Relaxed structures from a DFT study of P substituting for Ru at the coincidence interface of RuAl(110) with Si-terminated 3C-SiC(111)

They can include metastable forms and reference structures, such as a clean host or a free molecule. Learned potentials proposed many of the starting structures, and made any amorphous part.

A periodic cell (Al78C80PRu77Si80), relaxed in r2SCAN with the first 66 atoms held:
316
Lattice="-8.9482 8.4365 0 -5.9655 -12.6547 0 -0.5415 -0.1772 22.9711" pbc="T T T"
Si -8.289 -10.577 20.204
Si -5.266 -9.76 20.234
Si -10.53 -8.459 20.198
Si -4.512 -6.818 20.2
Si -12.781 -6.377 20.186
Si -9.772 -5.571 20.23
Si -6.78 -4.674 20.187
Si -14.988 -4.277 20.176
Si -3.815 -3.89 20.176
Si -11.979 -3.455 20.225
Si -9.026 -2.583 20.207
Si -6.049 -1.75 20.206
Si -3.044 -0.958 20.249
Si -11.249 -0.465 20.199
Si -8.294 0.38 20.213
Si -5.274 1.254 20.211
Si -10.504 2.497 20.154
Si -7.533 3.328 20.23
Si -9.776 5.386 20.202
Si -7.515 -7.658 20.253
C -7.003 -9.369 20.807
C -9.242 -7.257 20.842
C -3.278 -5.556 20.793
C -11.516 -5.171 20.834
C -8.513 -4.281 20.769
C -5.529 -3.414 20.829
C -2.553 -2.675 20.818
C -10.742 -2.168 20.755
C -12.961 -0.067 20.777
C -10.011 0.809 20.804
C -7.011 1.589 20.839
C -9.258 3.713 20.79
C -6.299 4.602 20.774
C -8.579 6.693 20.828
C -6.235 -6.356 20.936
C -13.73 -3.068 20.883
C -7.768 -1.312 20.882
C -4.812 -0.457 20.858
C -1.851 0.372 20.894
C -4.04 2.533 20.858
Ru -6.372 -0.106 22.499
Ru -6.388 -4.475 22.636
Ru -15.377 -4.432 22.608
Ru -3.488 -0.151 22.619
Ru -9.481 -8.559 22.699
Ru -6.478 -8.618 22.744
Ru -3.326 -4.41 22.695
Ru -9.369 -4.341 22.678
Ru -9.439 -0.077 22.74
Al -11.008 1.851 22.734
Al -10.937 -6.439 22.801
Ru -12.351 -4.352 22.76
Al -4.968 -2.362 22.795
Al -2.024 -2.256 22.817
Al -10.909 -2.214 22.808
Al -7.884 -2.237 22.832
Al -7.847 1.945 22.787
Ru -6.439 4.141 22.818
Al -7.944 6.161 22.79
Al -7.885 -10.7 22.891
Al -7.975 -6.51 22.857
Al -4.991 -6.472 22.894
Al -13.923 -2.303 22.874
Ru -12.575 -0.149 22.872
Al -4.851 2.02 22.853
Ru -9.382 3.953 22.886
Al -7.368 -4.18 1.832
Al -4.392 -4.199 1.838
Ru -5.88 -2.08 1.833
Ru -8.9 2.186 1.821
Ru -8.885 6.322 1.834
Ru -5.909 -10.544 1.91
Al -10.323 -8.41 1.909
Al -7.415 -8.407 1.867
Ru -11.859 -6.305 1.897
Ru -8.897 -6.269 1.892
Ru -5.919 -6.297 1.931
Al -13.362 -4.202 1.896
Al -10.403 -4.169 1.908
Ru -11.876 -2.057 1.881
Ru -8.869 -2.083 1.855
Ru -2.934 -2.06 1.864
Al -10.33 0.025 1.904
Al -7.373 0.03 1.865
Al -4.422 0.021 1.858
Al -1.402 0.003 1.893
Ru -11.87 2.11 1.906
Ru -5.877 2.129 1.857
Ru -2.897 2.099 1.911
Al -4.484 -8.416 1.982
Al -7.348 4.249 1.991
Al -10.457 4.257 1.958
Al -7.378 -10.535 4.044
Ru -8.869 -8.421 3.993
Ru -5.927 -8.411 4.027
Al -10.377 -6.304 4.008
Al -7.394 -6.295 4.022
Al -4.419 -6.303 4.05
Ru -14.846 -4.206 3.992
Ru -11.884 -4.196 3.99
Ru -8.876 -4.183 3.967
Ru -5.889 -4.184 3.968
Ru -2.952 -4.188 4.011
Al -13.363 -2.076 4.023
Al -10.399 -2.071 3.967
Al -7.375 -2.074 3.974
Al -4.405 -2.074 4
Al -1.421 -2.089 3.993
Ru -11.871 0.046 4.006
Ru -8.877 0.045 3.976
Ru -5.895 0.025 3.973
Ru -2.915 0.016 4.002
Al -10.376 2.145 4.014
Al -7.404 2.137 3.99
Al -4.408 2.124 4.024
Ru -8.9 4.242 4.001
Ru -5.881 4.229 4.005
Al -7.405 6.338 3.993
Al -10.383 -4.195 6.046
Ru -8.936 -2.069 6.033
Al -10.374 -8.433 6.083
Al -7.377 -8.415 6.11
Al -4.421 -8.38 6.107
Ru -11.887 -6.304 6.099
Ru -8.873 -6.304 6.099
Al -13.37 -4.19 6.097
Al -7.39 -4.178 6.06
Al -4.419 -4.185 6.142
Ru -11.878 -2.063 6.128
Ru -5.889 -2.1 6.12
Ru -2.887 -2.09 6.128
Al -7.384 0.018 6.085
Al -4.417 0.002 6.117
Al -1.404 0.017 6.115
Al -10.402 0.054 6.083
Ru -5.915 2.092 6.128
Ru -2.912 2.1 6.135
Ru -8.896 2.15 6.133
Al -10.383 4.246 6.119
Al -7.393 4.226 6.073
Ru -8.879 6.34 6.145
Ru -5.882 -10.517 6.157
Ru -5.912 -6.264 6.181
Ru -11.872 2.173 6.16
Al -7.521 -2.074 8.008
Al -10.357 -6.32 8.146
Ru -8.891 -4.196 8.13
Al -7.364 -10.54 8.22
Ru -8.874 -8.43 8.159
Ru -5.89 -8.365 8.246
Ru -14.829 -4.221 8.242
Ru -11.845 -4.192 8.157
Al -4.35 -2.106 8.198
Al -10.406 -2.04 8.205
Ru -2.907 -0.047 8.248
Ru -11.892 0.107 8.232
Ru -8.91 0.059 8.17
Al -7.385 2.139 8.229
Al -4.452 2.088 8.172
Ru -8.862 4.271 8.229
Ru -5.922 4.25 8.166
Al -7.409 -6.308 8.281
Al -4.44 -6.246 8.314
Ru -5.955 -4.136 8.311
Ru -2.911 -4.149 8.297
Al -13.315 -2.06 8.278
Al -1.386 -2.084 8.334
Ru -5.904 -0.111 8.324
Al -10.382 2.175 8.304
Al -7.381 6.374 8.29
Al -10.397 -8.485 10.115
Al -7.408 -8.458 10.186
Al -7.617 -4.274 10.22
Al -4.451 -4.164 10.214
Al -13.224 -4.109 10.191
Al -10.336 -4.103 10.179
Al -10.409 0.094 10.217
Al -7.497 0.189 10.173
Al -10.248 4.227 10.223
Al -7.346 4.284 10.206
Al -4.421 -8.429 10.275
Ru -11.773 -6.317 10.346
Ru -8.81 -2.051 10.256
P -6.366 -1.984 10.273
Al -4.308 0.013 10.28
Al -1.437 0.04 10.258
Ru -2.888 2.128 10.291
Ru -5.867 -10.522 10.359
Ru -9.049 -6.335 10.375
Ru -11.784 -2.048 10.44
Ru -5.815 2.069 10.36
Ru -8.836 2.161 10.536
Ru -11.956 2.186 10.614
Ru -6.057 -6.21 10.792
Ru -8.746 6.562 10.803
Ru -2.757 -2.277 10.875
Si -10.399 2.412 12.534
Si -8.315 -10.54 12.589
Si -5.361 -9.766 12.583
Si -7.603 -7.585 12.646
Si -4.498 -6.818 12.593
Si -12.734 -6.384 12.557
Si -9.753 -5.526 12.581
Si -15.002 -4.196 12.629
Si -3.83 -3.78 12.635
Si -11.991 -3.298 12.611
Si -9.033 -2.539 12.6
Si -11.314 -0.582 12.626
Si -5.375 1.328 12.61
Si -7.609 3.253 12.619
Si -10.574 -8.498 12.673
Si -6.79 -4.665 12.689
Si -6.065 -1.689 12.668
Si -3.101 -0.772 12.685
Si -8.333 0.479 12.663
Si -9.801 5.432 12.662
C -3.273 -5.506 13.143
C -6.281 -6.372 13.209
C -11.51 -5.063 13.197
C -2.58 -2.516 13.22
C -8.523 6.719 13.183
C -7.076 -9.28 13.277
C -9.321 -7.217 13.305
C -8.525 -4.246 13.282
C -5.556 -3.382 13.265
C -13.746 -2.986 13.303
C -7.776 -1.261 13.26
C -4.84 -0.403 13.253
C -13.038 -0.071 13.265
C -1.819 0.427 13.291
C -10.074 0.739 13.306
C -4.076 2.499 13.34
C -9.314 3.762 13.306
C -6.349 4.578 13.26
C -10.721 -2.171 13.393
C -7.069 1.65 13.392
Si -3.293 -5.539 15.105
Si -11.517 -5.093 15.124
Si -8.535 6.705 15.135
Si -7.061 -9.301 15.166
Si -9.294 -7.214 15.187
Si -6.286 -6.379 15.156
Si -8.535 -4.253 15.166
Si -5.556 -3.399 15.163
Si -13.757 -2.987 15.172
Si -2.583 -2.548 15.156
Si -10.755 -2.158 15.221
Si -7.784 -1.283 15.171
Si -4.824 -0.427 15.171
Si -13.021 -0.058 15.154
Si -1.824 0.407 15.174
Si -10.041 0.777 15.175
Si -7.053 1.659 15.225
Si -4.066 2.504 15.203
Si -9.298 3.754 15.172
Si -6.318 4.593 15.156
C -5.035 -5.109 15.728
C -6.545 -10.995 15.796
C -8.779 -8.893 15.829
C -5.796 -8.06 15.793
C -11.035 -6.786 15.775
C -8.021 -5.953 15.779
C -13.262 -4.693 15.762
C -10.265 -3.861 15.817
C -7.28 -2.989 15.789
C -4.309 -2.133 15.773
C -12.505 -1.737 15.807
C -1.324 -1.306 15.764
C -9.508 -0.892 15.821
C -6.54 -0.036 15.83
C -3.558 0.802 15.811
C -11.777 1.217 15.766
C -8.803 2.062 15.805
C -5.802 2.921 15.824
C -11.039 4.185 15.752
C -8.049 5.018 15.778
Si -5.041 -5.117 17.65
Si -6.543 -10.999 17.684
Si -8.777 -8.889 17.71
Si -5.789 -8.067 17.697
Si -11.029 -6.793 17.675
Si -8.023 -5.96 17.687
Si -13.258 -4.69 17.666
Si -10.267 -3.855 17.704
Si -7.283 -2.994 17.682
Si -4.308 -2.15 17.681
Si -12.5 -1.737 17.692
Si -1.326 -1.32 17.68
Si -9.515 -0.887 17.693
Si -6.54 -0.034 17.709
Si -3.559 0.802 17.702
Si -11.766 1.21 17.663
Si -8.784 2.058 17.685
Si -5.795 2.924 17.696
Si -11.031 4.17 17.66
Si -8.042 5.006 17.679
C -8.275 -10.596 18.321
C -5.282 -9.768 18.32
C -10.514 -8.471 18.303
C -7.509 -7.634 18.339
C -4.547 -6.797 18.298
C -12.773 -6.378 18.293
C -9.766 -5.551 18.32
C -6.768 -4.697 18.286
C -15.003 -4.265 18.291
C -3.813 -3.848 18.274
C -12.013 -3.442 18.311
C -9.005 -2.583 18.312
C -6.034 -1.732 18.318
C -3.062 -0.899 18.333
C -11.25 -0.472 18.288
C -8.273 0.37 18.322
C -5.283 1.232 18.326
C -10.523 2.476 18.272
C -7.532 3.311 18.314
C -9.778 5.423 18.29

A periodic cell (Al78C80PRu77Si80), relaxed in r2SCAN with the first 66 atoms held:
316
Lattice="-8.9482 8.4365 0 -5.9655 -12.6547 0 -0.5415 -0.1772 22.9711" pbc="T T T"
Si -8.289 -10.577 20.204
Si -5.266 -9.76 20.234
Si -10.53 -8.459 20.198
Si -4.512 -6.818 20.2
Si -12.781 -6.377 20.186
Si -9.772 -5.571 20.23
Si -6.78 -4.674 20.187
Si -14.988 -4.277 20.176
Si -3.815 -3.89 20.176
Si -11.979 -3.455 20.225
Si -9.026 -2.583 20.207
Si -6.049 -1.75 20.206
Si -3.044 -0.958 20.249
Si -11.249 -0.465 20.199
Si -8.294 0.38 20.213
Si -5.274 1.254 20.211
Si -10.504 2.497 20.154
Si -7.533 3.328 20.23
Si -9.776 5.386 20.202
Si -7.515 -7.658 20.253
C -7.003 -9.369 20.807
C -9.242 -7.257 20.842
C -3.278 -5.556 20.793
C -11.516 -5.171 20.834
C -8.513 -4.281 20.769
C -5.529 -3.414 20.829
C -2.553 -2.675 20.818
C -10.742 -2.168 20.755
C -12.961 -0.067 20.777
C -10.011 0.809 20.804
C -7.011 1.589 20.839
C -9.258 3.713 20.79
C -6.299 4.602 20.774
C -8.579 6.693 20.828
C -6.235 -6.356 20.936
C -13.73 -3.068 20.883
C -7.768 -1.312 20.882
C -4.812 -0.457 20.858
C -1.851 0.372 20.894
C -4.04 2.533 20.858
Ru -6.372 -0.106 22.499
Ru -6.388 -4.475 22.636
Ru -15.377 -4.432 22.608
Ru -3.488 -0.151 22.619
Ru -9.481 -8.559 22.699
Ru -6.478 -8.618 22.744
Ru -3.326 -4.41 22.695
Ru -9.369 -4.341 22.678
Ru -9.439 -0.077 22.74
Al -11.008 1.851 22.734
Al -10.937 -6.439 22.801
Ru -12.351 -4.352 22.76
Al -4.968 -2.362 22.795
Al -2.024 -2.256 22.817
Al -10.909 -2.214 22.808
Al -7.884 -2.237 22.832
Al -7.847 1.945 22.787
Ru -6.439 4.141 22.818
Al -7.944 6.161 22.79
Al -7.885 -10.7 22.891
Al -7.975 -6.51 22.857
Al -4.991 -6.472 22.894
Al -13.923 -2.303 22.874
Ru -12.575 -0.149 22.872
Al -4.851 2.02 22.853
Ru -9.382 3.953 22.886
Al -7.362 -4.185 1.832
Al -4.387 -4.204 1.837
Ru -5.877 -2.084 1.835
Ru -8.895 2.18 1.819
Ru -8.88 6.318 1.831
Ru -5.897 -10.55 1.902
Al -10.315 -8.414 1.905
Al -7.407 -8.41 1.86
Ru -11.852 -6.31 1.893
Ru -8.891 -6.272 1.889
Ru -5.912 -6.302 1.928
Al -13.346 -4.206 1.893
Al -10.396 -4.173 1.909
Ru -11.863 -2.061 1.885
Ru -8.863 -2.088 1.862
Ru -2.931 -2.065 1.863
Al -10.32 0.019 1.913
Al -7.372 0.027 1.863
Al -4.42 0.018 1.855
Al -1.394 -0.002 1.884
Ru -11.863 2.102 1.9
Ru -5.874 2.123 1.85
Ru -2.891 2.094 1.902
Al -4.473 -8.422 1.983
Al -7.344 4.245 1.988
Al -10.452 4.253 1.951
Al -7.351 -10.55 4.011
Ru -8.848 -8.427 3.984
Ru -5.912 -8.428 4.019
Al -10.361 -6.31 4.005
Al -7.385 -6.3 4.008
Al -4.402 -6.313 4.036
Ru -14.825 -4.223 3.976
Ru -11.861 -4.208 3.996
Ru -8.864 -4.188 3.967
Ru -5.879 -4.187 3.966
Ru -2.938 -4.2 4.005
Al -13.341 -2.092 4.014
Al -10.366 -2.081 3.999
Al -7.374 -2.083 3.992
Al -4.397 -2.082 4.005
Al -1.415 -2.099 3.994
Ru -11.853 0.027 4.014
Ru -8.86 0.033 3.991
Ru -5.896 0.018 3.969
Ru -2.905 0.004 3.983
Al -10.366 2.13 4.002
Al -7.395 2.135 3.978
Al -4.404 2.118 3.998
Ru -8.895 4.232 3.994
Ru -5.867 4.232 3.995
Al -7.389 6.329 3.993
Ru -5.856 -10.538 6.136
Al -10.333 -8.434 6.061
Al -7.367 -8.438 6.113
Al -4.4 -8.409 6.114
Ru -11.859 -6.322 6.102
Ru -8.85 -6.312 6.098
Ru -5.9 -6.314 6.143
Al -13.346 -4.218 6.09
Al -10.357 -4.2 6.053
Al -7.374 -4.185 6.055
Al -4.403 -4.202 6.114
Ru -11.859 -2.086 6.134
Ru -8.877 -2.078 6.103
Ru -5.881 -2.075 6.123
Ru -2.885 -2.102 6.141
Al -10.369 0.022 6.11
Al -7.36 0.024 6.123
Al -4.417 0.009 6.077
Al -1.366 -0.007 6.068
Ru -11.852 2.144 6.147
Ru -8.893 2.13 6.119
Ru -5.904 2.129 6.107
Ru -2.868 2.086 6.066
Al -10.369 4.23 6.115
Al -7.398 4.22 6.054
Ru -8.866 6.318 6.132
Al -4.353 2.14 8.036
Ru -8.878 -4.215 8.132
Ru -5.907 4.249 8.149
Al -7.326 -10.56 8.181
Ru -8.872 -8.464 8.182
Ru -5.882 -8.39 8.248
Al -10.328 -6.325 8.156
Ru -14.814 -4.254 8.217
Ru -5.928 -4.253 8.201
Ru -11.827 -4.223 8.171
Al -4.404 -2.157 8.202
Al -10.389 -2.064 8.212
Al -7.377 -2.078 8.156
Ru -2.871 -0.051 8.153
Ru -8.869 0.049 8.217
Ru -11.873 0.07 8.243
Al -7.396 2.121 8.197
Ru -8.833 4.232 8.236
Al -7.411 -6.345 8.28
Al -4.407 -6.305 8.279
Ru -2.886 -4.195 8.276
Al -13.31 -2.089 8.277
Al -1.373 -2.13 8.309
Ru -5.795 0.089 8.348
Al -10.358 2.133 8.299
Al -7.371 6.353 8.286
Al -10.38 -8.546 10.136
Al -7.413 -8.526 10.206
Al -13.22 -4.162 10.188
Al -7.517 -4.228 10.183
Al -4.504 -4.239 10.158
Al -10.319 -4.143 10.188
Al -4.159 -0.398 10.247
Al -7.398 -0.073 10.219
Al -1.403 -0.006 10.206
Al -10.405 0.055 10.232
Ru -2.912 2.007 10.217
Al -10.232 4.167 10.222
Al -7.38 4.275 10.225
Al -4.42 -8.46 10.285
Ru -8.879 -2.107 10.271
Ru -5.954 -2.137 10.292
Ru -5.869 -10.571 10.354
Ru -11.76 -6.405 10.364
Ru -9.033 -6.344 10.379
P -5.304 1.697 10.426
Ru -11.796 -2.084 10.452
Ru -8.792 2.063 10.52
Ru -11.964 2.182 10.617
Ru -6.065 -6.296 10.813
Ru -8.799 6.515 10.775
Ru -2.847 -2.419 10.921
Si -8.355 -10.533 12.541
Si -10.424 2.407 12.533
Si -5.388 -9.773 12.578
Si -7.61 -7.566 12.649
Si -4.515 -6.827 12.604
Si -12.754 -6.372 12.555
Si -9.751 -5.498 12.586
Si -15.025 -4.178 12.614
Si -12.014 -3.294 12.62
Si -9.047 -2.532 12.615
Si -6.091 -1.652 12.587
Si -11.333 -0.583 12.637
Si -8.353 0.476 12.644
Si -7.663 3.287 12.625
Si -10.592 -8.403 12.683
Si -6.794 -4.625 12.677
Si -3.867 -3.793 12.676
Si -3.112 -0.789 12.72
Si -9.827 5.432 12.672
Si -5.376 1.31 12.753
C -6.295 -6.349 13.203
C -3.294 -5.514 13.155
C -11.523 -5.057 13.197
C -2.6 -2.525 13.244
C -8.547 6.731 13.17
C -7.106 -9.277 13.262
C -9.32 -7.18 13.321
C -8.528 -4.23 13.287
C -5.567 -3.365 13.3
C -13.766 -2.984 13.312
C -7.805 -1.244 13.283
C -4.844 -0.394 13.3
C -13.058 -0.078 13.268
C -1.843 0.435 13.281
C -10.091 0.743 13.306
C -4.11 2.547 13.31
C -9.348 3.762 13.315
C -6.379 4.592 13.272
C -10.741 -2.169 13.403
C -7.084 1.67 13.36
Si -3.309 -5.541 15.115
Si -11.529 -5.088 15.125
Si -8.552 6.71 15.133
Si -7.078 -9.297 15.153
Si -9.3 -7.196 15.195
Si -6.296 -6.369 15.153
Si -8.541 -4.242 15.171
Si -5.571 -3.392 15.177
Si -13.773 -2.984 15.176
Si -2.602 -2.552 15.174
Si -10.771 -2.154 15.229
Si -7.807 -1.277 15.171
Si -4.831 -0.421 15.194
Si -13.036 -0.06 15.156
Si -1.839 0.415 15.169
Si -10.056 0.775 15.177
Si -7.067 1.664 15.217
Si -4.086 2.523 15.195
Si -9.319 3.756 15.178
Si -6.338 4.599 15.163
C -5.046 -5.106 15.741
C -6.56 -10.99 15.794
C -8.793 -8.884 15.822
C -5.813 -8.056 15.786
C -11.048 -6.781 15.776
C -8.027 -5.943 15.786
C -13.275 -4.691 15.763
C -10.275 -3.858 15.819
C -7.293 -2.979 15.8
C -4.321 -2.127 15.791
C -12.521 -1.737 15.814
C -1.34 -1.301 15.763
C -9.526 -0.888 15.833
C -6.555 -0.027 15.83
C -3.569 0.821 15.813
C -11.79 1.216 15.77
C -8.814 2.063 15.799
C -5.818 2.926 15.822
C -11.054 4.183 15.764
C -8.068 5.023 15.78
Si -6.552 -10.995 17.682
Si -8.784 -8.886 17.708
Si -5.798 -8.065 17.693
Si -11.037 -6.789 17.676
Si -8.028 -5.954 17.69
Si -5.048 -5.116 17.655
Si -13.265 -4.689 17.666
Si -10.274 -3.853 17.705
Si -7.291 -2.989 17.686
Si -4.315 -2.147 17.69
Si -12.51 -1.736 17.695
Si -1.334 -1.316 17.68
Si -9.526 -0.885 17.698
Si -6.549 -0.029 17.71
Si -3.564 0.812 17.703
Si -11.775 1.209 17.666
Si -8.79 2.058 17.684
Si -5.804 2.926 17.696
Si -11.039 4.171 17.666
Si -8.053 5.009 17.68
C -8.281 -10.59 18.323
C -5.29 -9.766 18.32
C -10.521 -8.469 18.302
C -7.516 -7.631 18.338
C -4.555 -6.797 18.3
C -12.781 -6.376 18.294
C -9.772 -5.549 18.32
C -6.773 -4.693 18.291
C -15.009 -4.262 18.29
C -3.82 -3.846 18.28
C -12.02 -3.441 18.313
C -9.012 -2.58 18.316
C -6.042 -1.727 18.321
C -3.068 -0.893 18.334
C -11.259 -0.471 18.293
C -8.281 0.372 18.323
C -5.29 1.235 18.326
C -10.529 2.475 18.272
C -7.54 3.313 18.312
C -9.786 5.426 18.292
